Relaxed structures from a DFT study of Ga on Al's site at the threading edge (a-type) dislocation in AlN (P63mc)

They can include metastable forms and reference structures, such as a clean host or a free molecule. Learned potentials proposed many of the starting structures, and made any amorphous part.

The defect in the dipole's cell (Al339GaN340, charge +2, net moment 2 μB), relaxed in r2SCAN:
680
Lattice="26.4386 0 -0.0002 1.6211 26.9622 -0.0001 0 0 9.9566" pbc="T T T"
Al 21.086 19.127 0.008
Al 18.102 19.384 0.008
Al 16.85 22.166 0.001
Al 19.879 22.098 0.119
N 8.998 9.073 1.82
N 22.236 16.192 1.84
N 23.62 18.928 1.822
N 22.155 0.149 1.901
N 18.886 0.205 1.902
N 25.453 0.24 1.899
N 2.343 0.41 1.897
N 15.56 0.398 1.898
N 5.666 0.586 1.899
N 12.245 0.585 1.9
N 8.958 0.67 1.901
N 20.547 2.826 1.895
N 23.78 2.824 1.895
N 0.613 2.919 1.897
N 17.298 2.918 1.898
N 3.93 3.088 1.9
N 13.993 3.101 1.9
N 7.29 3.298 1.905
N 10.64 3.311 1.904
N 18.992 5.53 1.892
N 22.173 5.479 1.889
N 25.361 5.509 1.891
N 2.149 5.627 1.897
N 15.783 5.659 1.898
N 5.446 5.842 1.907
N 12.494 5.882 1.906
N 9.007 6.271 1.922
N 20.657 8.193 1.881
N 23.726 8.173 1.88
N 17.613 8.305 1.884
N 26.787 8.253 1.882
N 3.357 8.435 1.884
N 14.628 8.495 1.884
N 6.238 8.727 1.863
N 11.765 8.776 1.859
N 22.204 10.876 1.871
N 25.197 10.912 1.871
N 19.224 10.976 1.875
N 1.71 11.09 1.875
N 16.292 11.181 1.879
N 4.613 11.348 1.873
N 13.388 11.406 1.873
N 7.502 11.618 1.863
N 10.493 11.637 1.862
N 20.741 13.621 1.866
N 23.697 13.562 1.86
N 26.619 13.74 1.869
N 17.845 13.876 1.879
N 3.082 14.001 1.874
N 14.925 14.074 1.876
N 6.004 14.228 1.87
N 8.998 14.317 1.868
N 11.995 14.26 1.871
N 25.119 16.36 1.858
N 19.392 16.566 1.882
N 1.554 16.657 1.874
N 16.46 16.752 1.88
N 4.49 16.868 1.874
N 13.509 16.912 1.877
N 7.485 16.982 1.874
N 10.507 16.996 1.875
N 21.035 19.202 1.865
N 26.38 19.3 1.874
N 18.081 19.41 1.883
N 2.886 19.5 1.877
N 5.914 19.626 1.879
N 15.093 19.561 1.883
N 8.982 19.68 1.88
N 12.052 19.657 1.881
N 24.066 21.794 1.894
N 19.992 21.998 1.9
N 27.373 22.03 1.896
N 4.169 22.203 1.89
N 16.86 22.151 1.893
N 7.366 22.309 1.888
N 10.539 22.336 1.888
N 13.701 22.281 1.89
N 22.119 24.419 1.914
N 25.481 24.508 1.907
N 2.39 24.705 1.897
N 18.729 24.679 1.901
N 15.432 24.849 1.897
N 5.688 24.872 1.894
N 8.945 24.969 1.894
N 12.181 24.962 1.895
Al 7.767 7.895 2.436
Al 10.253 7.92 2.432
Al 18.912 2.021 2.474
Al 22.162 1.964 2.474
Al 25.431 2.042 2.475
Al 2.299 2.2 2.477
Al 15.612 2.195 2.476
Al 5.633 2.381 2.478
Al 12.287 2.387 2.476
Al 8.966 2.478 2.478
Al 20.573 4.628 2.475
Al 23.771 4.624 2.475
Al 0.555 4.712 2.478
Al 17.366 4.719 2.476
Al 3.824 4.87 2.481
Al 14.106 4.891 2.478
Al 7.162 5.07 2.505
Al 10.751 5.098 2.494
Al 19.101 7.327 2.478
Al 22.186 7.275 2.477
Al 25.28 7.304 2.478
Al 1.916 7.416 2.481
Al 16.051 7.453 2.48
Al 4.924 7.605 2.477
Al 13.066 7.644 2.472
Al 20.689 9.983 2.476
Al 23.711 9.961 2.475
Al 26.722 10.045 2.477
Al 17.699 10.104 2.478
Al 3.243 10.236 2.477
Al 14.762 10.302 2.476
Al 6.146 10.512 2.472
Al 11.864 10.555 2.472
Al 9.003 10.771 2.474
Al 22.206 12.651 2.472
Al 25.202 12.689 2.473
Al 19.23 12.761 2.477
Al 1.704 12.884 2.474
Al 16.321 12.986 2.476
Al 4.61 13.142 2.474
Al 13.404 13.197 2.475
Al 7.521 13.375 2.477
Al 10.484 13.393 2.477
Al 23.718 15.314 2.47
Al 20.726 15.384 2.474
Al 26.637 15.52 2.471
Al 17.862 15.678 2.477
Al 3.086 15.795 2.474
Al 14.935 15.867 2.476
Al 6.016 16.005 2.476
Al 11.986 16.035 2.477
Al 8.998 16.089 2.476
Al 22.242 17.906 2.452
Al 25.093 18.12 2.467
Al 19.495 18.378 2.479
Al 1.482 18.451 2.475
Al 16.539 18.542 2.477
Al 4.436 18.653 2.474
Al 13.543 18.696 2.476
Al 7.461 18.763 2.474
Al 10.509 18.776 2.475
Ga 22.643 20.503 2.457
Al 25.845 21.032 2.46
Al 18.405 21.18 2.451
Al 2.616 21.269 2.467
Al 15.237 21.343 2.471
Al 5.799 21.407 2.47
Al 12.101 21.442 2.472
Al 8.958 21.464 2.472
Al 23.842 23.596 2.472
Al 20.359 23.715 2.456
Al 27.216 23.812 2.472
Al 17.028 23.939 2.467
Al 4.081 23.986 2.472
Al 7.336 24.096 2.472
Al 10.557 24.125 2.473
Al 13.774 24.07 2.473
Al 22.136 26.266 2.472
Al 25.446 26.322 2.473
Al 2.337 26.495 2.474
Al 18.801 26.468 2.473
Al 15.484 26.646 2.473
Al 5.657 26.663 2.474
Al 8.945 26.765 2.474
Al 12.203 26.76 2.474
N 7.793 7.818 4.324
N 10.228 7.839 4.321
N 9.005 10.746 4.337
N 23.722 15.297 4.344
N 22.226 17.872 4.318
N 25.074 18.109 4.337
N 18.907 2.036 4.387
N 22.161 1.981 4.386
N 25.434 2.067 4.385
N 2.306 2.235 4.387
N 15.608 2.219 4.388
N 5.647 2.422 4.392
N 12.28 2.419 4.392
N 8.967 2.509 4.394
N 20.572 4.638 4.38
N 23.772 4.638 4.379
N 0.558 4.733 4.382
N 17.364 4.733 4.383
N 3.835 4.903 4.388
N 14.102 4.915 4.388
N 7.221 5.132 4.4
N 10.722 5.141 4.399
N 19.098 7.324 4.371
N 22.186 7.276 4.37
N 25.283 7.306 4.37
N 1.926 7.413 4.37
N 16.042 7.443 4.37
N 4.951 7.586 4.363
N 13.04 7.619 4.361
N 20.683 9.973 4.364
N 23.713 9.954 4.363
N 26.734 10.032 4.363
N 17.687 10.085 4.366
N 3.262 10.213 4.365
N 14.748 10.276 4.367
N 6.164 10.485 4.357
N 11.851 10.528 4.356
N 22.203 12.639 4.357
N 19.212 12.74 4.362
N 25.215 12.674 4.356
N 1.724 12.862 4.362
N 16.306 12.962 4.368
N 4.63 13.117 4.362
N 13.389 13.173 4.363
N 7.533 13.356 4.353
N 10.477 13.374 4.353
N 20.708 15.361 4.352
N 26.646 15.504 4.355
N 17.856 15.66 4.37
N 3.098 15.774 4.364
N 14.927 15.848 4.368
N 6.026 15.99 4.361
N 11.98 16.021 4.363
N 9 16.077 4.36
N 1.468 18.434 4.365
N 19.503 18.364 4.376
N 16.548 18.531 4.373
N 4.431 18.644 4.368
N 13.547 18.689 4.371
N 7.46 18.76 4.368
N 10.51 18.773 4.369
N 25.794 21.041 4.394
N 18.403 21.175 4.369
N 2.597 21.277 4.384
N 15.252 21.347 4.381
N 5.792 21.417 4.378
N 12.107 21.448 4.377
N 8.958 21.473 4.376
N 23.828 23.606 4.402
N 20.369 23.752 4.381
N 27.207 23.835 4.389
N 4.078 24.011 4.384
N 17.037 23.954 4.389
N 7.338 24.117 4.382
N 10.561 24.143 4.382
N 13.78 24.087 4.384
N 22.132 26.279 4.396
N 25.444 26.345 4.39
N 2.339 26.527 4.387
N 18.802 26.486 4.39
N 5.663 26.696 4.387
N 15.483 26.67 4.388
N 8.949 26.793 4.387
N 12.205 26.785 4.387
N 22.567 20.57 4.45
Al 8.989 6.239 4.886
Al 23.571 18.922 4.949
Al 18.887 0.235 4.962
Al 22.163 0.178 4.962
Al 25.46 0.271 4.963
Al 2.346 0.441 4.964
Al 15.555 0.425 4.963
Al 5.668 0.611 4.963
Al 12.241 0.607 4.962
Al 8.957 0.686 4.963
Al 20.55 2.847 4.962
Al 23.784 2.847 4.962
Al 0.613 2.946 4.962
Al 17.3 2.941 4.961
Al 3.927 3.113 4.963
Al 13.995 3.122 4.961
Al 7.292 3.319 4.959
Al 10.64 3.327 4.957
Al 18.999 5.54 4.961
Al 22.175 5.491 4.961
Al 25.358 5.523 4.961
Al 2.137 5.639 4.96
Al 15.798 5.665 4.959
Al 5.428 5.837 4.954
Al 12.517 5.869 4.95
Al 20.657 8.19 4.962
Al 23.726 8.173 4.962
Al 17.612 8.298 4.963
Al 26.789 8.25 4.963
Al 3.362 8.429 4.965
Al 14.624 8.485 4.964
Al 6.252 8.731 4.97
Al 11.75 8.778 4.97
Al 9.001 9.067 5.003
Al 22.203 10.865 4.964
Al 25.204 10.901 4.964
Al 19.216 10.959 4.965
Al 1.721 11.074 4.964
Al 16.283 11.16 4.964
Al 4.625 11.334 4.965
Al 13.38 11.39 4.965
Al 7.513 11.611 4.967
Al 10.486 11.63 4.968
Al 23.703 13.545 4.963
Al 20.731 13.6 4.965
Al 26.634 13.722 4.962
Al 17.832 13.85 4.963
Al 3.099 13.98 4.963
Al 14.911 14.052 4.966
Al 6.018 14.215 4.965
Al 11.984 14.246 4.966
Al 8.999 14.311 4.965
Al 22.233 16.173 4.956
Al 25.121 16.342 4.96
Al 19.391 16.533 4.962
Al 1.564 16.635 4.963
Al 16.453 16.728 4.969
Al 4.498 16.853 4.966
Al 13.5 16.897 4.968
Al 7.488 16.975 4.966
Al 10.503 16.988 4.966
Al 21.089 19.156 4.968
Al 26.35 19.275 4.968
Al 18.095 19.385 4.975
Al 2.871 19.488 4.97
Al 15.095 19.548 4.971
Al 5.908 19.624 4.967
Al 8.979 19.68 4.966
Al 12.05 19.653 4.967
Al 24.032 21.79 4.973
Al 27.363 22.044 4.965
Al 19.92 22.067 4.952
Al 4.164 22.217 4.966
Al 16.853 22.164 4.967
Al 7.363 22.32 4.965
Al 10.537 22.344 4.965
Al 13.699 22.288 4.966
Al 22.136 24.455 4.963
Al 25.491 24.539 4.965
Al 2.393 24.734 4.966
Al 18.719 24.706 4.96
Al 5.69 24.896 4.965
Al 15.426 24.871 4.965
Al 8.945 24.986 4.964
Al 12.178 24.978 4.964
N 6.247 8.725 6.835
N 11.756 8.773 6.832
N 8.999 9.069 6.828
N 22.204 10.877 6.849
N 25.196 10.913 6.849
N 13.387 11.405 6.85
N 7.502 11.618 6.839
N 10.493 11.637 6.839
N 20.743 13.625 6.843
N 23.695 13.566 6.838
N 26.619 13.741 6.846
N 6.004 14.228 6.848
N 8.998 14.316 6.848
N 11.995 14.259 6.849
N 22.232 16.208 6.814
N 25.115 16.36 6.834
N 23.607 18.937 6.806
N 26.37 19.3 6.849
N 19.926 22.019 6.798
N 22.156 0.146 6.879
N 18.888 0.196 6.88
N 25.453 0.239 6.877
N 2.343 0.41 6.875
N 15.566 0.383 6.876
N 5.667 0.587 6.877
N 12.247 0.583 6.877
N 8.958 0.671 6.879
N 20.546 2.823 6.873
N 23.78 2.823 6.873
N 0.612 2.919 6.875
N 17.299 2.915 6.876
N 3.93 3.089 6.877
N 13.996 3.097 6.877
N 7.291 3.3 6.881
N 10.642 3.311 6.881
N 18.992 5.529 6.87
N 22.173 5.478 6.868
N 25.361 5.509 6.869
N 2.149 5.627 6.876
N 15.784 5.657 6.877
N 5.444 5.841 6.889
N 12.499 5.879 6.889
N 8.996 6.262 6.915
N 20.656 8.193 6.859
N 23.726 8.173 6.858
N 17.611 8.306 6.86
N 26.789 8.253 6.858
N 3.361 8.436 6.855
N 14.625 8.496 6.854
N 19.224 10.977 6.853
N 1.71 11.09 6.852
N 16.292 11.182 6.857
N 4.615 11.348 6.85
N 17.848 13.881 6.857
N 3.081 14 6.852
N 14.925 14.074 6.854
N 19.404 16.582 6.859
N 1.552 16.658 6.853
N 16.463 16.751 6.857
N 4.489 16.868 6.852
N 13.51 16.912 6.855
N 7.485 16.982 6.852
N 10.507 16.995 6.853
N 21.054 19.329 6.863
N 18.083 19.408 6.856
N 2.882 19.5 6.855
N 5.912 19.626 6.857
N 15.096 19.559 6.861
N 8.982 19.68 6.858
N 12.053 19.657 6.859
N 24.052 21.77 6.889
N 27.376 22.03 6.871
N 16.857 22.148 6.868
N 4.17 22.203 6.867
N 7.366 22.309 6.866
N 10.538 22.336 6.866
N 13.699 22.281 6.867
N 22.122 24.407 6.89
N 25.481 24.504 6.883
N 18.747 24.634 6.874
N 2.39 24.705 6.875
N 15.434 24.845 6.874
N 5.688 24.873 6.872
N 8.945 24.97 6.872
N 12.181 24.962 6.873
Al 23.714 15.318 7.448
Al 26.634 15.519 7.45
Al 22.239 17.908 7.447
Al 25.09 18.114 7.446
Al 22.74 20.463 7.444
Al 25.856 21.035 7.444
Al 2.618 21.27 7.446
Al 5.799 21.407 7.449
Al 18.912 2.017 7.453
Al 22.162 1.963 7.453
Al 25.431 2.041 7.454
Al 2.299 2.2 7.456
Al 15.616 2.188 7.454
Al 5.634 2.382 7.458
Al 12.288 2.386 7.456
Al 8.966 2.479 7.458
Al 20.573 4.626 7.454
Al 23.771 4.623 7.454
Al 0.555 4.712 7.457
Al 17.366 4.717 7.456
Al 3.823 4.87 7.465
Al 14.109 4.887 7.463
Al 7.166 5.073 7.496
Al 10.754 5.097 7.485
Al 19.101 7.327 7.456
Al 22.186 7.274 7.454
Al 25.28 7.304 7.455
Al 1.917 7.418 7.46
Al 16.05 7.454 7.459
Al 4.922 7.607 7.467
Al 13.07 7.645 7.464
Al 7.757 7.907 7.489
Al 10.262 7.936 7.491
Al 20.689 9.983 7.454
Al 23.71 9.961 7.453
Al 26.722 10.046 7.455
Al 17.699 10.104 7.456
Al 3.243 10.236 7.457
Al 14.763 10.303 7.456
Al 6.146 10.514 7.459
Al 11.864 10.557 7.459
Al 9.002 10.781 7.468
Al 22.206 12.652 7.451
Al 25.201 12.69 7.451
Al 19.231 12.762 7.455
Al 1.703 12.884 7.452
Al 16.323 12.988 7.454
Al 4.609 13.142 7.453
Al 13.405 13.197 7.455
Al 7.52 13.375 7.459
Al 10.485 13.392 7.459
Al 20.727 15.386 7.454
Al 17.868 15.684 7.455
Al 3.085 15.795 7.452
Al 14.937 15.866 7.455
Al 6.015 16.005 7.455
Al 11.987 16.035 7.456
Al 8.998 16.088 7.456
Al 1.477 18.45 7.454
Al 19.501 18.391 7.457
Al 16.537 18.536 7.458
Al 4.434 18.653 7.453
Al 13.543 18.695 7.454
Al 7.46 18.763 7.453
Al 10.509 18.776 7.453
Al 18.356 21.159 7.452
Al 15.229 21.34 7.45
Al 12.099 21.441 7.451
Al 8.957 21.464 7.45
Al 23.852 23.586 7.454
Al 20.391 23.734 7.463
Al 27.218 23.811 7.45
Al 17.021 23.933 7.45
Al 4.082 23.986 7.45
Al 7.336 24.096 7.451
Al 10.557 24.125 7.451
Al 13.772 24.07 7.451
Al 22.142 26.265 7.452
Al 25.447 26.319 7.452
Al 2.338 26.495 7.453
Al 18.81 26.455 7.45
Al 15.484 26.642 7.452
Al 5.657 26.663 7.452
Al 8.945 26.766 7.453
Al 12.203 26.76 7.453
N 19.105 7.323 9.348
N 22.186 7.275 9.348
N 25.277 7.305 9.348
N 1.906 7.412 9.347
N 16.065 7.443 9.348
N 4.894 7.587 9.344
N 13.103 7.621 9.342
N 7.724 7.833 9.336
N 10.294 7.854 9.336
N 20.685 9.973 9.342
N 23.712 9.954 9.341
N 26.729 10.032 9.342
N 17.692 10.086 9.344
N 3.252 10.214 9.344
N 14.758 10.277 9.346
N 6.152 10.479 9.338
N 11.862 10.521 9.336
N 9.005 10.741 9.317
N 22.203 12.639 9.335
N 19.213 12.74 9.339
N 25.214 12.674 9.334
N 1.721 12.863 9.34
N 16.308 12.963 9.345
N 4.627 13.116 9.341
N 13.392 13.172 9.342
N 7.531 13.348 9.333
N 10.479 13.366 9.333
N 23.722 15.295 9.32
N 20.708 15.359 9.33
N 26.646 15.504 9.334
N 17.856 15.66 9.345
N 3.098 15.774 9.342
N 14.929 15.849 9.346
N 6.026 15.987 9.339
N 11.981 16.019 9.341
N 9 16.073 9.339
N 22.228 17.859 9.289
N 25.078 18.106 9.311
N 1.469 18.433 9.343
N 19.5 18.36 9.34
N 4.432 18.643 9.346
N 13.548 18.689 9.349
N 7.46 18.758 9.346
N 10.511 18.772 9.347
N 18.907 2.034 9.364
N 22.161 1.979 9.364
N 25.434 2.066 9.363
N 2.305 2.233 9.365
N 15.609 2.217 9.364
N 5.646 2.418 9.371
N 12.281 2.416 9.371
N 8.967 2.507 9.372
N 20.573 4.637 9.358
N 23.771 4.637 9.358
N 0.556 4.731 9.36
N 17.366 4.731 9.361
N 3.83 4.898 9.369
N 14.106 4.91 9.368
N 7.21 5.124 9.381
N 10.73 5.136 9.377
N 16.552 18.534 9.352
N 22.641 20.539 9.355
N 25.813 21.042 9.371
N 18.412 21.182 9.356
N 2.601 21.277 9.362
N 15.252 21.347 9.358
N 5.793 21.416 9.357
N 12.108 21.448 9.356
N 8.959 21.472 9.355
N 23.832 23.605 9.377
N 20.369 23.734 9.365
N 27.208 23.834 9.367
N 4.079 24.01 9.363
N 17.036 23.954 9.366
N 7.338 24.116 9.36
N 10.561 24.142 9.36
N 13.78 24.086 9.362
N 22.132 26.274 9.372
N 25.445 26.343 9.369
N 2.339 26.526 9.365
N 18.803 26.484 9.36
N 5.663 26.695 9.365
N 15.483 26.669 9.366
N 8.949 26.792 9.365
N 12.205 26.783 9.365
Al 8.997 6.299 9.836
Al 18.888 0.234 9.942
Al 22.162 0.176 9.942
Al 25.46 0.271 9.942
Al 2.346 0.44 9.942
Al 15.554 0.426 9.942
Al 5.668 0.609 9.941
Al 12.24 0.607 9.941
Al 8.957 0.686 9.94
Al 20.55 2.846 9.941
Al 23.783 2.846 9.94
Al 0.613 2.945 9.94
Al 17.3 2.941 9.94
Al 3.928 3.112 9.94
Al 13.995 3.123 9.939
Al 7.291 3.321 9.935
Al 10.64 3.33 9.934
Al 19 5.54 9.938
Al 22.175 5.49 9.939
Al 25.357 5.522 9.938
Al 2.135 5.64 9.936
Al 15.8 5.668 9.934
Al 5.427 5.849 9.92
Al 12.518 5.886 9.916
Al 20.66 8.19 9.941
Al 23.724 8.172 9.94
Al 17.623 8.298 9.942
Al 26.78 8.25 9.941
Al 3.342 8.426 9.944
Al 14.646 8.481 9.943
Al 6.231 8.701 9.937
Al 11.773 8.745 9.935
Al 9.001 9.016 9.919
Al 22.204 10.866 9.942
Al 25.201 10.902 9.942
Al 19.219 10.96 9.943
Al 1.716 11.076 9.942
Al 16.288 11.162 9.942
Al 4.621 11.331 9.942
Al 13.383 11.386 9.943
Al 7.512 11.595 9.946
Al 10.487 11.613 9.946
Al 23.703 13.545 9.942
Al 20.731 13.598 9.945
Al 26.633 13.723 9.941
Al 17.833 13.851 9.942
Al 3.098 13.98 9.941
Al 14.913 14.052 9.944
Al 6.018 14.211 9.943
Al 11.984 14.242 9.944
Al 8.999 14.304 9.942
Al 22.233 16.165 9.942
Al 25.121 16.342 9.941
Al 19.39 16.53 9.944
Al 1.564 16.635 9.942
Al 16.454 16.729 9.948
Al 4.499 16.852 9.944
Al 13.5 16.896 9.946
Al 7.488 16.973 9.944
Al 10.503 16.986 9.944
Al 23.574 18.921 9.928
Al 26.351 19.273 9.949
Al 2.872 19.487 9.948
Al 5.909 19.623 9.946
Al 8.979 19.679 9.944
Al 12.051 19.652 9.946
Al 24.037 21.779 9.936
Al 27.368 22.043 9.947
Al 4.166 22.217 9.945
Al 7.364 22.319 9.943
Al 10.537 22.344 9.944
Al 13.699 22.288 9.947
Al 25.491 24.537 9.946
Al 2.393 24.733 9.944
Al 5.69 24.895 9.943
Al 15.424 24.872 9.946
Al 8.945 24.985 9.942
Al 12.177 24.977 9.943
Al 15.097 19.548 9.951
Al 22.14 24.451 9.953
Al 18.712 24.714 9.955
